Relaxed point defects in MoSiAl3Cr (C2)

Each is one defect in a periodic cell, named by the atoms that it adds and removes. Nearby atoms may have rearranged, and its site needn't be the most stable one. Unless it was free, the lattice is the bulk crystal's, which may come from another functional.

One Mo vacancy (Al48Cr16Mo15Si16, net moment 2.1 μB), relaxed in r2SCAN:
95
Lattice="2.4397 -8.1579 -4.3896 7.1555 -8.1549 4.4588 2.2451 -24.4828 13.2431" pbc="T T T"
Al 3.587 -8.785 -2.295
Al 3.607 -11.536 -2.187
Al 7.148 -14.93 0.02
Si 4.787 -13.648 0.041
Al 4.796 -10.918 0.045
Si 2.42 -9.569 -0.004
Mo 4.805 -8.204 0.033
Al 2.403 -6.849 -0.001
Mo 2.414 -4.12 0.001
Al 5.96 -19.768 2.231
Cr 3.543 -18.378 2.223
Al 3.558 -15.696 2.225
Al 8.419 -15.694 2.227
Cr 6.023 -14.285 2.233
Al 3.588 -12.903 2.214
Al 3.605 -7.525 2.225
Cr 1.194 -6.113 2.215
Al 3.579 -4.762 2.233
Cr 8.363 -18.347 2.276
Al 5.978 -16.957 2.271
Al 8.371 -12.97 2.253
Al 5.995 -11.551 2.264
Cr 3.608 -10.188 2.252
Al 5.989 -8.811 2.362
Mo 4.751 -20.412 4.428
Al 7.146 -19.064 4.448
Mo 2.354 -16.339 4.42
Al 4.76 -15.01 4.427
Si 2.341 -13.678 4.421
Si 7.158 -13.645 4.445
Mo 4.735 -12.318 4.446
Al 2.302 -10.959 4.395
Mo 2.331 -8.22 4.436
Al 4.739 -23.153 4.456
Al 9.543 -23.149 4.469
Si 7.131 -21.816 4.463
Mo 9.542 -20.437 4.468
Si 4.729 -17.742 4.455
Mo 7.15 -16.353 4.477
Al 7.145 -10.838 4.468
Si 4.581 -9.712 4.517
Al 3.517 -19.767 6.639
Al 8.314 -19.789 6.643
Cr 5.906 -18.383 6.647
Al 3.51 -17.021 6.649
Cr 3.508 -14.299 6.631
Al 8.305 -27.946 6.674
Cr 5.935 -26.529 6.663
Al 8.306 -25.18 6.681
Al 5.921 -23.846 6.67
Cr 8.3 -22.458 6.667
Cr 3.522 -22.45 6.665
Al 5.899 -21.099 6.658
Al 8.351 -17.007 6.661
Al 5.919 -15.715 6.652
Al 5.93 -12.914 6.65
Si 4.677 -29.873 8.843
Al 4.698 -27.209 8.847
Mo 4.715 -16.334 8.846
Al 7.123 -31.293 8.915
Si 9.493 -29.982 8.901
Mo 7.085 -28.584 8.894
Al 9.489 -27.23 8.887
Si 7.099 -25.899 8.877
Mo 4.676 -24.54 8.865
Al 7.084 -23.151 8.893
Si 4.693 -21.836 8.88
Mo 7.103 -20.42 8.855
Al 4.695 -19.077 8.851
Si 2.302 -17.748 8.852
Si 7.086 -17.732 8.865
Cr 3.47 -26.554 11.041
Al 5.882 -25.124 11.047
Al 10.683 -36.108 11.109
Cr 8.219 -34.677 11.059
Al 10.673 -33.32 11.11
Al 8.253 -32.016 11.094
Cr 5.85 -30.59 11.064
Al 8.27 -29.233 11.095
Al 5.865 -27.921 11.069
Cr 8.295 -26.523 11.095
Al 3.419 -23.899 11.129
Al 8.28 -23.843 11.09
Cr 5.84 -22.473 11.107
Al 3.483 -21.139 11.061
Al 8.257 -21.102 11.079
Si 4.796 -26.006 13.185
Mo 9.448 -36.702 13.293
Si 9.417 -34.042 13.337
Al 9.458 -31.341 13.334
Si 7.046 -30.016 13.295
Mo 9.449 -28.624 13.314
Al 7.093 -27.285 13.283
Mo 7.064 -24.555 13.291
Cr 8.22 -30.61 15.498

One Cr vacancy (Al48Cr15Mo16Si16, net moment 3.4 μB), relaxed in r2SCAN:
95
Lattice="2.4397 -8.1579 -4.3896 7.1555 -8.1549 4.4588 2.2451 -24.4828 13.2431" pbc="T T T"
Al 3.613 -11.598 -2.182
Al 3.603 -8.841 -2.145
Mo 7.176 -12.239 0.034
Al 4.777 -10.885 0.028
Si 2.385 -9.584 0.039
Al 2.406 -6.833 0.033
Mo 9.583 -16.316 0.083
Al 7.172 -14.989 0.064
Si 4.778 -13.643 0.05
Al 5.967 -19.778 2.231
Cr 3.546 -18.377 2.225
Al 5.985 -16.971 2.246
Al 3.564 -15.699 2.227
Al 3.549 -12.918 2.24
Al 5.908 -11.626 2.201
Cr 3.577 -10.199 2.241
Al 3.56 -7.519 2.242
Cr 1.187 -6.116 2.224
Al 3.572 -4.793 2.24
Cr 8.393 -18.346 2.256
Al 8.369 -15.615 2.281
Cr 5.987 -14.267 2.259
Al 8.362 -12.83 2.278
Al 5.91 -8.844 2.294
Al 4.738 -23.148 4.446
Mo 4.757 -20.41 4.429
Al 7.148 -19.069 4.444
Si 4.739 -17.733 4.446
Mo 2.361 -16.339 4.413
Al 4.757 -14.991 4.432
Si 2.336 -13.665 4.433
Mo 4.767 -12.268 4.439
Al 2.346 -10.923 4.411
Al 7.237 -10.836 4.378
Mo 2.33 -8.212 4.442
Al 9.545 -23.157 4.471
Si 7.136 -21.813 4.459
Mo 9.533 -20.445 4.483
Mo 7.141 -16.358 4.47
Si 7.174 -13.626 4.464
Si 4.746 -9.585 4.46
Al 5.929 -23.837 6.646
Cr 3.525 -22.448 6.645
Al 3.528 -19.767 6.647
Cr 5.904 -18.376 6.647
Al 3.516 -17.016 6.636
Al 5.923 -15.699 6.647
Cr 3.512 -14.295 6.628
Al 5.941 -12.917 6.646
Al 8.307 -27.929 6.685
Cr 5.922 -26.545 6.675
Al 8.308 -25.17 6.67
Cr 8.303 -22.45 6.665
Al 5.91 -21.093 6.655
Al 8.314 -19.766 6.662
Al 8.333 -16.988 6.673
Al 7.062 -31.329 8.844
Mo 4.704 -24.519 8.831
Si 2.314 -17.752 8.83
Mo 4.713 -16.335 8.835
Si 9.486 -29.988 8.892
Si 4.651 -29.943 8.875
Mo 7.053 -28.603 8.897
Al 4.621 -27.178 8.945
Al 9.497 -27.233 8.895
Si 7.098 -25.914 8.854
Al 7.103 -23.154 8.867
Si 4.703 -21.827 8.852
Mo 7.11 -20.415 8.86
Al 4.703 -19.075 8.86
Si 7.092 -17.739 8.869
Al 5.945 -25.146 11.007
Al 3.472 -24.107 11.044
Al 10.697 -36.112 11.126
Cr 8.249 -34.723 11.079
Al 10.686 -33.31 11.06
Al 8.269 -32.041 11.072
Cr 5.85 -30.615 11.065
Al 8.307 -29.25 11.076
Al 5.924 -27.978 11.115
Cr 8.291 -26.523 11.089
Al 8.304 -23.828 11.075
Cr 5.895 -22.456 11.07
Al 3.484 -21.151 11.057
Al 8.267 -21.084 11.085
Si 9.438 -34.067 13.216
Mo 7.075 -32.658 13.29
Al 9.478 -31.339 13.303
Si 7.06 -29.979 13.288
Mo 4.682 -28.569 13.279
Mo 9.455 -28.626 13.316
Al 7.077 -27.236 13.301
Si 4.66 -25.902 13.329
Mo 7.028 -24.538 13.256
Cr 8.205 -30.631 15.5

One Al vacancy (Al47Cr16Mo16Si16, net moment 0.9 μB), relaxed in r2SCAN:
95
Lattice="2.4397 -8.1579 -4.3896 7.1555 -8.1549 4.4588 2.2451 -24.4828 13.2431" pbc="T T T"
Al 3.615 -11.594 -2.18
Al 3.602 -8.82 -2.179
Si 4.79 -13.652 0.043
Al 4.788 -10.896 0.037
Si 2.396 -9.568 0.023
Al 2.396 -6.813 0.018
Mo 2.401 -4.089 0.021
Al 7.191 -14.966 0.05
Al 5.962 -19.778 2.242
Cr 3.55 -18.378 2.22
Al 5.981 -16.978 2.241
Al 3.569 -15.697 2.224
Al 3.578 -12.903 2.225
Al 8.43 -12.847 2.246
Al 5.968 -11.591 2.242
Cr 3.581 -10.193 2.238
Al 5.955 -8.834 2.245
Al 3.574 -7.512 2.227
Cr 1.184 -6.116 2.222
Al 3.554 -4.763 2.241
Cr 8.38 -18.344 2.272
Al 8.364 -15.638 2.261
Cr 5.989 -14.264 2.251
Mo 4.755 -20.416 4.435
Si 4.738 -17.734 4.45
Mo 2.362 -16.337 4.417
Al 4.757 -14.992 4.434
Si 2.334 -13.66 4.431
Al 2.351 -10.92 4.413
Si 4.749 -9.568 4.446
Mo 2.34 -8.208 4.432
Al 4.729 -23.157 4.453
Al 9.548 -23.152 4.468
Si 7.132 -21.81 4.467
Mo 9.534 -20.44 4.483
Al 7.149 -19.069 4.451
Mo 7.143 -16.354 4.463
Si 7.166 -13.639 4.454
Mo 4.738 -12.285 4.451
Al 7.144 -10.9 4.462
Mo 7.156 -8.158 4.452
Al 3.531 -19.764 6.643
Al 5.928 -15.701 6.649
Cr 3.505 -14.297 6.633
Al 5.94 -12.907 6.646
Al 8.317 -27.935 6.688
Cr 5.92 -26.524 6.679
Al 8.308 -25.173 6.681
Al 5.915 -23.842 6.669
Cr 8.301 -22.46 6.668
Cr 3.524 -22.433 6.657
Al 5.907 -21.094 6.665
Al 8.317 -19.781 6.665
Cr 5.908 -18.376 6.652
Al 3.52 -17.01 6.65
Al 8.337 -16.986 6.665
Si 4.706 -29.977 8.82
Mo 4.715 -16.33 8.848
Al 7.09 -31.327 8.878
Si 9.473 -29.99 8.905
Mo 7.085 -28.607 8.884
Al 4.712 -27.28 8.934
Al 9.508 -27.233 8.885
Si 7.111 -25.931 8.881
Mo 4.692 -24.565 8.883
Al 7.098 -23.164 8.873
Si 4.704 -21.837 8.868
Mo 7.113 -20.416 8.862
Al 4.7 -19.072 8.865
Si 2.29 -17.757 8.854
Si 7.094 -17.736 8.868
Cr 3.399 -26.508 11.037
Al 3.494 -21.063 11.038
Al 10.665 -36.064 11.077
Cr 8.256 -34.687 11.063
Al 10.685 -33.288 11.1
Al 8.283 -31.998 11.076
Cr 5.853 -30.572 11.06
Al 8.213 -29.165 11.102
Cr 8.342 -26.509 11.083
Al 5.88 -25.302 11.067
Al 3.486 -23.861 11.054
Al 8.264 -23.857 11.081
Cr 5.888 -22.475 11.08
Al 8.26 -21.103 11.092
Al 6.995 -27.292 13.148
Mo 9.457 -36.718 13.278
Si 9.432 -34.052 13.292
Mo 7.049 -32.64 13.261
Al 9.452 -31.316 13.296
Si 7.008 -29.961 13.302
Mo 9.442 -28.611 13.299
Si 4.616 -25.933 13.25
Mo 7.036 -24.558 13.277
Cr 8.206 -30.592 15.477

One Si vacancy (Al48Cr16Mo16Si15, net moment 2.2 μB), relaxed in r2SCAN:
95
Lattice="2.4397 -8.1579 -4.3896 7.1555 -8.1549 4.4588 2.2451 -24.4828 13.2431" pbc="T T T"
Al 3.613 -11.607 -2.168
Al 3.602 -8.86 -2.188
Si 4.788 -13.667 0.049
Al 4.791 -10.906 0.045
Si 2.396 -9.575 0.026
Mo 4.793 -8.167 0.015
Al 2.393 -6.819 0.022
Al 7.191 -14.979 0.057
Al 5.966 -19.78 2.238
Cr 3.56 -18.37 2.232
Al 5.994 -16.986 2.247
Al 3.599 -15.688 2.206
Al 3.585 -12.897 2.238
Cr 3.58 -10.2 2.242
Al 5.948 -8.844 2.243
Al 3.569 -7.518 2.229
Cr 1.187 -6.127 2.226
Al 3.559 -4.772 2.244
Cr 8.386 -18.357 2.278
Al 8.38 -15.672 2.266
Cr 5.995 -14.269 2.255
Al 8.366 -12.922 2.27
Al 5.979 -11.587 2.253
Al 4.735 -23.131 4.445
Mo 4.743 -20.395 4.424
Mo 2.479 -16.271 4.413
Al 4.781 -14.972 4.438
Si 2.339 -13.659 4.445
Al 2.346 -10.931 4.417
Si 4.755 -9.576 4.448
Mo 2.351 -8.219 4.431
Mo 7.154 -8.165 4.448
Al 9.55 -23.174 4.469
Si 7.14 -21.824 4.458
Mo 9.539 -20.459 4.494
Al 7.151 -19.077 4.455
Si 4.752 -17.723 4.462
Mo 7.154 -16.365 4.472
Si 7.16 -13.646 4.47
Mo 4.749 -12.272 4.453
Al 7.16 -10.892 4.469
Cr 5.904 -26.536 6.599
Cr 3.513 -22.446 6.636
Al 5.899 -21.102 6.641
Al 3.524 -19.775 6.625
Cr 5.913 -18.386 6.647
Cr 3.525 -14.295 6.64
Al 8.317 -27.949 6.669
Al 5.874 -23.854 6.663
Cr 8.298 -22.476 6.676
Al 8.308 -19.791 6.67
Al 3.543 -17.022 6.656
Al 8.331 -17.005 6.677
Al 5.924 -15.711 6.655
Al 5.938 -12.916 6.652
Al 8.304 -25.173 6.759
Al 4.757 -27.182 8.843
Si 4.702 -21.831 8.826
Al 4.706 -19.096 8.824
Si 2.305 -17.719 8.842
Al 7.087 -31.319 8.855
Si 4.679 -29.96 8.856
Si 9.489 -29.958 8.892
Mo 7.081 -28.661 8.873
Al 9.439 -27.159 8.892
Mo 4.566 -24.479 8.858
Al 7.101 -23.352 8.87
Mo 7.107 -20.471 8.862
Si 7.081 -17.759 8.885
Mo 4.727 -16.35 8.864
Cr 3.444 -26.532 11.021
Al 5.908 -25.168 10.956
Al 3.479 -21.087 11.03
Al 10.662 -36.11 11.11
Cr 8.232 -34.702 11.072
Al 10.646 -33.309 11.068
Al 8.263 -32.032 11.057
Cr 5.85 -30.626 11.052
Al 8.285 -29.252 11.078
Al 5.885 -27.97 11.064
Al 3.452 -23.873 11.058
Al 8.333 -23.862 11.068
Cr 5.898 -22.478 11.054
Al 8.272 -21.101 11.088
Cr 8.318 -26.536 11.158
Si 4.65 -25.88 13.232
Mo 7.027 -24.541 13.247
Mo 9.46 -36.717 13.293
Si 9.421 -34.042 13.277
Al 9.424 -31.303 13.28
Si 7.025 -29.973 13.286
Mo 4.654 -28.565 13.252
Mo 9.431 -28.6 13.305
Al 7.042 -27.244 13.295
Cr 8.199 -30.612 15.485
